Relaxed surfaces of Ta3Ti2Mo4 (I4/mmm)

Miller indices refer to the conventional cell with roughly a = 3.2 Å, c = 28.9 Å. A slab's termination, or an adsorbate's site, needn't be the most stable one. Unless it was free, the lattice is the bulk crystal's, which may come from another functional.

A (001) slab (4 Mo, 3 Ta and 2 Ti atoms), relaxed in r2SCAN:
9
Lattice="3.2151 0 0 0 3.2151 0 0 0 27.4601" pbc="T T F"
Ti 0 0 7.502
Mo 1.608 1.608 8.881
Ta 0 0 10.516
Mo 1.608 1.608 12.128
Ta 0 0 13.73
Mo 1.608 1.608 15.332
Ta 0 0 16.944
Mo 1.608 1.608 18.579
Ti 0 0 19.958

A (110) slab (20 Mo, 15 Ta and 10 Ti atoms, net moment 0.3 μB), relaxed in r2SCAN:
45
Lattice="4.5469 0 0 -2.2734 14.462 0 0 0 23.9937" pbc="T T F"
Ta 0 0 7.524
Mo 2.275 1.562 7.476
Ta 0.001 3.154 7.548
Mo 2.274 4.703 7.494
Mo 0 9.759 7.494
Ta 2.273 11.308 7.548
Mo -0.001 12.9 7.476
Ti 0.001 6.217 7.591
Ti 2.273 8.245 7.591
Ti 2.275 6.297 9.616
Ti -0.001 8.165 9.616
Ta 2.273 0 9.733
Mo 0 1.597 9.722
Ta 2.274 3.212 9.732
Mo 0.001 4.818 9.717
Mo 2.273 9.644 9.717
Ta 0 11.25 9.732
Mo 2.273 12.865 9.722
Ta 0 0 11.997
Mo 2.274 1.609 11.997
Ta 0 3.245 11.997
Mo 2.273 4.901 11.997
Ti 0 6.333 11.997
Ti 2.274 8.129 11.997
Mo 0 9.561 11.997
Ta 2.274 11.217 11.997
Mo 0 12.853 11.997
Ta 2.273 0 14.261
Mo 0 1.597 14.272
Ta 2.274 3.212 14.262
Mo 0.001 4.818 14.277
Mo 2.273 9.644 14.277
Ta 0 11.25 14.262
Mo 2.273 12.865 14.272
Ti 2.275 6.297 14.377
Ti -0.001 8.165 14.377
Ta 0.001 3.154 16.446
Ti 0.001 6.217 16.402
Ti 2.273 8.245 16.402
Ta 2.273 11.308 16.446
Ta 0 0 16.47
Mo 2.275 1.562 16.518
Mo 2.274 4.703 16.5
Mo 0 9.759 16.5
Mo -0.001 12.9 16.518

A (109) slab (20 Mo, 15 Ta and 10 Ti atoms, net moment 8.8 μB), relaxed in r2SCAN:
45
Lattice="3.2151 0 0 -1.6076 20.4566 0 0 0 24.2004" pbc="T T F"
Ti 0 4.273 7.461
Mo 1.608 2.155 7.643
Ti 1.608 7.04 7.616
Mo 0 9.264 7.563
Ta 1.608 11.475 7.636
Mo 0 13.714 7.611
Mo 0 18.155 7.634
Ta 1.608 15.939 7.699
Ta 1.608 20.355 7.693
Ti 0 2.135 9.742
Mo 0 6.848 9.681
Ti 1.608 4.575 9.781
Ta 1.608 9.15 9.784
Mo 0 11.428 9.83
Ta 1.608 13.686 9.892
Mo 0 15.924 9.913
Ta 1.608 18.164 9.929
Mo 0 20.412 9.883
Mo 0 4.527 11.958
Ta 1.608 6.799 11.967
Mo 0 9.082 12.038
Ti 1.608 2.372 12.139
Ta 1.608 11.361 12.1
Ti 1.608 20.35 12.061
Mo 0 13.64 12.162
Ta 1.608 15.923 12.233
Mo 0 18.195 12.243
Mo 0 2.31 14.317
Ta 1.608 4.558 14.271
Mo 0 6.798 14.287
Ta 1.608 9.036 14.309
Mo 0 11.294 14.371
Ta 1.608 13.572 14.417
Ti 1.608 18.147 14.419
Ti 1.608 0.13 14.458
Mo 0 15.874 14.52
Ta 1.608 2.367 16.507
Ta 1.608 6.783 16.501
Mo 0 0.11 16.558
Mo 0 4.567 16.567
Mo 0 9.008 16.59
Ta 1.608 11.247 16.564
Mo 0 13.458 16.637
Ti 1.608 15.682 16.585
Ti 0 18.449 16.74

A (112) slab (20 Mo, 15 Ta and 10 Ti atoms, net moment 3.2 μB), relaxed in r2SCAN:
45
Lattice="4.5469 0 0 0 14.6396 0 0 0 25.8339" pbc="T T F"
Ti 0 7.945 7.565
Mo 2.273 9.414 7.769
Ta 0 10.912 8.008
Mo 2.273 12.471 8.212
Ta 0 14.006 8.504
Mo 2.273 0.91 8.711
Ta 0 2.463 9.031
Mo 2.273 4.023 9.196
Ti 0 5.468 9.529
Ti 2.273 7.357 9.669
Mo 0 8.843 9.873
Ta 2.273 10.445 10.171
Mo 0 12.045 10.415
Ta 2.273 13.618 10.686
Mo 0 0.557 10.935
Ta 2.273 2.146 11.213
Mo 0 3.725 11.449
Ti 2.273 5.189 11.58
Ti 0 7.004 11.854
Mo 2.273 8.41 12.122
Ta 0 10.039 12.387
Mo 2.273 11.643 12.658
Ta 0 13.227 12.917
Mo 2.273 0.172 13.176
Ta 0 1.776 13.447
Mo 2.273 3.405 13.712
Ti 0 4.811 13.98
Ti 2.273 6.626 14.254
Mo 0 8.09 14.385
Ta 2.273 9.669 14.621
Mo 0 11.258 14.899
Ta 2.273 12.837 15.148
Mo 0 14.409 15.419
Ta 2.273 1.37 15.663
Mo 0 2.972 15.96
Ti 2.273 4.458 16.165
Ti 0 6.347 16.305
Mo 2.273 7.792 16.638
Ta 0 9.352 16.803
Mo 2.273 10.905 17.123
Ta 0 12.449 17.33
Mo 2.273 13.984 17.622
Ta 0 0.904 17.826
Mo 2.273 2.402 18.065
Ti 0 3.87 18.268

A (219) slab (32 Mo, 24 Ta and 16 Ti atoms, net moment 5.5 μB), relaxed in r2SCAN:
72
Lattice="7.1892 0 0 -2.1568 15.8434 0 0 0 24.2078" pbc="T T F"
Ti 4.942 10.293 7.597
Ta 1.354 1.063 7.716
Mo 3.528 2.881 7.668
Ta 5.634 4.629 7.694
Mo 0.554 6.336 7.654
Ti 2.685 8.022 7.686
Mo 0.092 11.65 7.685
Mo 4.31 15.2 7.682
Ta 2.144 13.418 7.753
Ta 5.743 1.736 8.842
Mo 0.697 3.494 8.793
Ta 2.825 5.251 8.843
Mo 4.97 7.002 8.763
Ti -0.07 8.697 8.837
Mo 1.448 15.832 8.807
Ti 2.183 10.676 8.864
Mo 4.346 12.347 8.863
Ta -0.675 14.054 8.864
Ti 4.288 9.212 10.038
Ti -0.717 11.208 9.998
Mo 0.741 0.565 10.15
Ta 2.872 2.33 10.14
Mo 5.009 4.094 10.132
Ta -0.053 5.855 10.134
Mo 2.096 7.614 10.071
Mo 1.469 12.9 10.176
Ta 3.629 14.659 10.167
Mo 2.134 4.683 11.444
Ta 4.278 6.463 11.427
Mo -0.765 8.224 11.396
Mo 5.04 1.166 11.457
Ta -0.003 2.927 11.454
Ti 1.399 9.846 11.487
Ti 3.584 11.834 11.467
Mo -1.42 13.421 11.532
Ta 0.74 15.239 11.491
Ta 1.417 7.064 12.717
Mo 3.576 8.882 12.676
Ti 5.762 10.469 12.741
Ti 0.757 12.457 12.721
Mo 2.179 1.776 12.764
Ta 4.316 3.532 12.754
Mo 6.463 5.293 12.751
Mo 2.921 14.078 12.812
Ta -2.122 15.84 12.78
Ta 5.717 7.644 14.041
Mo 0.688 9.403 14.031
Ta 4.367 0.604 14.074
Mo 6.494 2.365 14.076
Ta 1.441 4.129 14.067
Mo 3.573 5.894 14.058
Mo 0.061 14.689 14.136
Ti 2.874 11.094 14.21
Ti 5.058 13.091 14.17
Ta 2.832 8.248 15.343
Mo 5 9.956 15.345
Ti -0.026 11.627 15.344
Ta 1.488 1.208 15.365
Mo 3.617 2.965 15.415
Ta 5.76 4.723 15.366
Mo 0.708 6.471 15.401
Ti 2.227 13.606 15.371
Mo 4.376 15.301 15.445
Ta 5.869 1.83 16.513
Mo 0.786 3.579 16.54
Ta 2.96 5.396 16.492
Mo 5.036 7.103 16.526
Ta 0.013 8.885 16.455
Mo 2.065 10.652 16.523
Ti -0.529 14.281 16.521
Mo 3.759 0.123 16.554
Ti 4.404 12.01 16.611

A (215) slab (32 Mo, 24 Ta and 16 Ti atoms, net moment 0.1 μB), relaxed in r2SCAN:
72
Lattice="7.1892 0 0 -3.5946 14.902 0 0 0 26.5203" pbc="T T F"
Mo 0.082 11.046 7.781
Ta 2.167 12.722 8.022
Mo -2.898 14.456 8.271
Ti 0.068 7.777 8.468
Ta 2.801 1.223 8.577
Ti 2.094 9.81 8.631
Mo 4.941 2.996 8.803
Mo 4.337 11.412 8.88
Ta -0.125 4.729 9.113
Ta -0.683 13.111 9.247
Mo 2.012 6.461 9.254
Mo 1.472 14.876 9.486
Ti 4.201 8.13 9.677
Ta -0.011 1.69 9.796
Ti -0.703 10.102 9.899
Mo 2.123 3.4 10.032
Ta 4.224 5.134 10.335
Mo 1.482 11.766 10.321
Mo -0.774 6.886 10.641
Ta 3.639 13.497 10.637
Mo 2.184 0.321 10.904
Ti 1.443 8.481 10.971
Ta 4.309 2.055 11.177
Ti 3.638 10.476 11.224
Mo -0.748 3.768 11.443
Ta 1.385 5.496 11.731
Mo -1.415 12.081 11.701
Mo 3.542 7.269 12.011
Ta 0.754 13.835 12.036
Mo 6.483 0.673 12.295
Ti -1.491 8.867 12.408
Ta 1.434 2.406 12.573
Ti 0.702 10.833 12.72
Mo 3.563 4.145 12.829
Ta 5.708 5.897 13.109
Mo 2.907 12.418 13.101
Mo 0.688 7.686 13.419
Ta -2.113 14.208 13.412
Mo 3.626 1.057 13.691
Ti 2.892 9.271 13.801
Ta 5.756 2.797 13.947
Ti -2.103 11.237 14.112
Mo 0.706 4.53 14.226
Ta 2.841 6.269 14.485
Mo 0.052 12.835 14.509
Mo 5.009 8.024 14.819
Ta 2.21 14.608 14.789
Mo 0.748 1.434 15.077
Ta 2.88 3.147 15.343
Ti -0.043 9.628 15.296
Ti 2.152 11.624 15.549
Mo 5.006 4.881 15.616
Ta -0.045 6.608 15.883
Mo -2.82 13.219 15.879
Ta 2.965 0.068 16.186
Mo 2.112 8.338 16.199
Mo 5.067 1.802 16.489
Ti 4.298 10.003 16.621
Ta 0.011 3.512 16.724
Ti -0.606 11.975 16.844
Mo 2.123 5.229 17.034
Ta 4.277 6.993 17.274
Mo 1.583 13.643 17.266
Ta 0.125 0.474 17.407
Mo -0.742 8.692 17.64
Mo 2.248 2.207 17.717
Ta 4.388 3.98 17.943
Ti 1.501 10.294 17.889
Ti 3.526 12.328 18.052
Mo -0.697 5.648 18.249
Ta 1.427 7.383 18.498
Mo 3.513 9.058 18.739

A (103) slab (32 Mo, 24 Ta and 16 Ti atoms, net moment 4.8 μB), relaxed in r2SCAN:
72
Lattice="3.2151 0 0 0 30.4898 0 0 0 27.1" pbc="T T F"
Ta 0 0.028 7.736
Mo 1.608 5.3 7.813
Mo 0 20.461 7.839
Mo 1.608 28.559 8.465
Ta 0 3.217 8.593
Ti 1.608 8.239 8.585
Mo 0 13.37 8.617
Ta 1.608 18.355 8.631
Ti 0 23.424 8.583
Ta 1.608 11.368 9.414
Mo 0 16.293 9.45
Ta 0 26.558 9.435
Mo 1.608 1.063 9.52
Ti 0 6.057 9.577
Ti 1.608 21.249 9.575
Mo 0 9.234 10.328
Mo 1.608 24.437 10.323
Ta 1.608 14.303 10.521
Mo 1.608 4.077 10.571
Mo 0 19.269 10.581
Ta 0 29.508 10.57
Ti 1.608 7.304 11.537
Mo 0 12.267 11.46
Ti 0 22.517 11.521
Mo 1.608 27.467 11.474
Ta 0 2.04 11.633
Ta 1.608 17.283 11.621
Ta 1.608 10.22 12.445
Ta 0 25.433 12.42
Ti 0 4.963 12.537
Ti 1.608 20.201 12.548
Mo 1.608 0 12.604
Mo 0 15.287 12.576
Mo 0 8.136 13.445
Mo 1.608 23.357 13.44
Ta 1.608 13.236 13.542
Ta 0 28.431 13.558
Mo 1.608 3.041 13.655
Mo 0 18.309 13.66
Mo 0 11.177 14.496
Mo 1.608 26.379 14.524
Ti 1.608 6.214 14.563
Ti 0 21.465 14.552
Ta 0 0.957 14.655
Ta 1.608 16.233 14.68
Ta 1.608 9.137 15.467
Ta 0 24.383 15.479
Ti 0 3.872 15.563
Mo 0 14.199 15.626
Ti 1.608 19.149 15.579
Mo 1.608 29.399 15.64
Mo 0 7.099 16.529
Ta 1.608 12.159 16.53
Mo 1.608 22.398 16.519
Ta 0 27.363 16.579
Mo 1.608 1.942 16.772
Mo 0 17.229 16.777
Ti 1.608 5.12 17.523
Ti 0 20.417 17.525
Mo 0 10.114 17.58
Ta 1.608 15.108 17.665
Mo 1.608 25.374 17.65
Ta 0 30.298 17.686
Ti 0 2.937 18.515
Ta 1.608 7.959 18.507
Ti 1.608 18.242 18.517
Ta 0 23.311 18.469
Mo 1.608 28.297 18.483
Mo 0 13.107 18.635
Mo 0 5.877 19.287
Mo 1.608 21.205 19.261
Ta 1.608 11.149 19.364

A (217) slab (32 Mo, 24 Ta and 16 Ti atoms, net moment 4.2 μB), relaxed in r2SCAN with the first 28 atoms held:
72
Lattice="7.1892 0 0 0.7189 15.3126 0 0 0 25.5591" pbc="T T F"
Mo 3.595 5.059 10.765
Ta 5.751 6.819 10.914
Mo 0.719 8.585 11.06
Ti 2.876 10.184 11.265
Ti 5.032 12.217 11.319
Mo 7.189 13.816 11.524
Ta 1.438 0.269 11.67
Mo 3.595 2.029 11.819
Ta 5.751 3.78 11.971
Mo 0.719 5.531 12.123
Ta 2.876 7.291 12.272
Mo 5.032 9.058 12.418
Ti 7.189 10.657 12.623
Ti 2.157 12.689 12.677
Mo 4.314 14.288 12.882
Ta 5.751 0.742 13.028
Mo 0.719 2.502 13.177
Ta 2.876 4.253 13.329
Mo 5.032 6.004 13.481
Ta 7.189 7.764 13.63
Mo 2.157 9.53 13.776
Ti 4.314 11.129 13.981
Ti 6.47 13.162 14.035
Mo 1.438 14.761 14.24
Ta 2.876 1.215 14.386
Mo 5.032 2.974 14.535
Ta 7.189 4.725 14.687
Mo 2.157 6.477 14.839
Mo 1.522 12.3 7.785
Ta 3.638 14.082 7.832
Mo 5.019 0.565 7.902
Ta 7.106 2.254 8.08
Mo 2.1 4.086 8.197
Ta 4.219 5.819 8.391
Mo 6.343 7.541 8.498
Ti 3.526 11.241 8.631
Ti 1.263 9.259 8.655
Mo 5.784 12.869 8.793
Ta 0.745 14.604 8.973
Mo 2.178 1.084 9.068
Ta 4.305 2.84 9.255
Mo 6.471 4.593 9.369
Ta 1.421 6.358 9.591
Mo 3.557 8.111 9.678
Ti 5.703 9.712 9.91
Ti 0.707 11.715 10.027
Mo 2.914 13.366 10.19
Ta 5.064 15.133 10.332
Mo 6.485 1.564 10.454
Ta 1.442 3.316 10.605
Ta 4.3 8.218 14.996
Mo 6.447 9.982 15.126
Ti 1.418 11.639 15.396
Ti 3.551 13.605 15.452
Mo 5.759 15.254 15.591
Ta 7.242 1.696 15.746
Mo 2.174 3.458 15.922
Ta 4.334 5.191 16.038
Mo 6.471 6.939 16.23
Ta 1.414 8.713 16.342
Mo 3.556 10.428 16.496
Ti 5.682 12.119 16.606
Ti 0.761 14.032 16.66
Ta 4.398 2.223 16.932
Mo 2.249 0.458 16.951
Mo 6.548 3.955 17.115
Ta 1.53 5.758 17.217
Mo 3.618 7.463 17.414
Ta 5.779 9.268 17.493
Mo 0.612 11.027 17.691
Ti 2.89 12.48 17.824
Ti 4.909 14.642 17.831

A (107) slab (20 Mo, 15 Ta and 10 Ti atoms, net moment 8.5 μB), relaxed in r2SCAN with the first 16 atoms held:
45
Lattice="3.2151 0 0 -1.6076 18.3242 0 0 0 27.3035" pbc="T T F"
Mo 1.608 2.83 11.689
Ta 0 0.565 11.963
Mo 0 16.628 12.241
Ta 1.608 14.375 12.525
Mo 0 12.122 12.809
Ta 1.608 9.862 13.087
Mo 0 7.596 13.361
Ti 1.608 5.47 13.743
Ti 0 2.982 13.844
Mo 1.608 0.856 14.227
Ta 1.608 16.914 14.501
Mo 0 14.654 14.779
Ta 1.608 12.401 15.062
Mo 0 10.148 15.346
Ta 1.608 7.888 15.624
Mo 0 5.622 15.898
Ta 1.608 18.139 7.648
Mo 0 16.049 7.766
Ta 1.608 13.799 8.085
Mo 0 11.634 8.325
Ti 1.608 9.489 8.694
Ti 0 6.839 8.877
Mo 1.608 4.792 9.195
Ta 0 2.623 9.48
Mo 1.608 0.284 9.669
Ta 1.608 16.328 10.026
Mo 0 14.086 10.265
Ta 1.608 11.856 10.557
Mo 0 9.581 10.798
Ti 1.608 7.379 11.181
Ti 0 4.96 11.359
Ti 1.608 3.476 16.224
Ti 0 1.06 16.422
Mo 0 17.18 16.805
Ta 1.608 14.935 17.011
Mo 0 12.68 17.301
Ta 1.608 10.406 17.604
Mo 0 8.105 17.925
Ta 1.608 5.899 18.075
Mo 0 3.671 18.332
Ti 1.608 1.612 18.729
Ti 1.608 17.276 18.914
Mo 0 15.149 19.253
Ta 1.608 12.953 19.488
Mo 0 10.835 19.667

A (107) slab (20 Mo, 15 Ta and 10 Ti atoms, net moment 5.7 μB), relaxed in r2SCAN:
45
Lattice="3.2151 0 0 -1.6076 18.3242 0 0 0 27.4865" pbc="T T F"
Ti 0 4.724 7.63
Mo 1.608 2.757 7.917
Ta 0 0.532 8.271
Mo 0 16.632 8.454
Ta 1.608 14.395 8.771
Mo 0 12.135 8.956
Ta 1.608 9.885 9.254
Mo 0 7.661 9.428
Ti 1.608 5.515 9.825
Ti 0 3.041 10.06
Mo 1.608 0.851 10.416
Ta 1.608 16.907 10.693
Mo 0 14.635 10.933
Ta 1.608 12.385 11.198
Mo 0 10.145 11.447
Ta 1.608 7.917 11.73
Mo 0 5.678 12.006
Ti 1.608 3.531 12.439
Ti 0 1.039 12.564
Mo 0 17.18 12.943
Ta 1.608 14.902 13.214
Mo 0 12.656 13.472
Ta 1.608 10.427 13.743
Mo 0 8.197 14.014
Ta 1.608 5.951 14.272
Mo 0 3.673 14.543
Ti 1.608 1.489 14.922
Ti 1.608 17.322 15.048
Mo 0 15.175 15.48
Ta 1.608 12.936 15.756
Mo 0 10.708 16.039
Ta 1.608 8.468 16.288
Mo 0 6.218 16.553
Ta 1.608 3.947 16.793
Mo 0 1.678 17.07
Ti 0 17.812 17.426
Ti 1.608 15.339 17.662
Mo 0 13.193 18.059
Ta 1.608 10.968 18.232
Mo 0 8.718 18.53
Ta 1.608 6.458 18.716
Mo 0 4.221 19.032
Ta 1.608 1.997 19.215
Mo 1.608 18.096 19.57
Ti 0 16.129 19.856

A (217) slab (32 Mo, 24 Ta and 16 Ti atoms, net moment 3.6 μB), relaxed in r2SCAN:
72
Lattice="7.1892 0 0 0.7189 15.3126 0 0 0 25.7098" pbc="T T F"
Ti 0.708 9.47 7.712
Mo 2.896 11.014 7.803
Ta 4.977 12.667 8.02
Mo 7.17 14.438 8.11
Ta 1.355 0.836 8.299
Mo 3.541 2.662 8.409
Ta 5.645 4.388 8.579
Mo 0.551 6.206 8.681
Ti 2.698 7.851 8.819
Ti 4.977 9.828 8.873
Mo 7.19 11.457 9.019
Ta 2.176 13.201 9.194
Mo 4.319 14.973 9.293
Ta 5.741 1.406 9.472
Mo 0.697 3.167 9.578
Ta 2.831 4.919 9.779
Mo 4.992 6.656 9.851
Ti 7.192 8.31 10.097
Ti 2.162 10.27 10.102
Mo 4.335 11.914 10.392
Ta 6.494 13.686 10.524
Mo 0.734 0.131 10.672
Ta 2.874 1.887 10.814
Mo 5.011 3.643 10.963
Ta 7.153 5.39 11.115
Mo 2.116 7.133 11.235
Ti 4.28 8.7 11.379
Ti 6.447 10.743 11.554
Mo 1.444 12.354 11.77
Ta 3.608 14.144 11.902
Mo 5.035 0.601 12.027
Ta 7.185 2.357 12.183
Mo 2.137 4.102 12.323
Ta 4.287 5.874 12.473
Mo 6.44 7.648 12.605
Ti 1.418 9.272 12.829
Ti 3.615 11.238 12.881
Mo 5.782 12.862 13.105
Ta 0.746 14.636 13.237
Mo 2.176 1.096 13.387
Ta 4.318 2.841 13.527
Mo 6.467 4.597 13.683
Ta 1.424 6.367 13.808
Mo 3.589 8.157 13.94
Ti 5.775 9.768 14.156
Ti 0.752 11.811 14.331
Mo 2.917 13.378 14.474
Ta 5.069 15.12 14.595
Mo 6.491 1.555 14.747
Ta 1.44 3.311 14.896
Mo 3.579 5.067 15.038
Ta 5.728 6.824 15.186
Mo 0.698 8.596 15.318
Ti 2.87 10.241 15.608
Ti 5.03 12.2 15.613
Ta 1.482 0.279 15.931
Mo 7.23 13.855 15.859
Mo 3.616 2.031 16.131
Ta 5.762 3.792 16.238
Mo 0.713 5.537 16.417
Ta 2.856 7.309 16.515
Mo 5.031 9.054 16.69
Ti 7.245 10.683 16.837
Ti 2.334 12.66 16.891
Mo 4.481 14.304 17.029
Ta 5.858 0.81 17.131
Mo 0.773 2.536 17.301
Ta 2.958 4.362 17.41
Mo 5.051 6.073 17.6
Ta 7.245 7.844 17.689
Mo 2.137 9.497 17.907
Ti 4.324 11.041 17.998
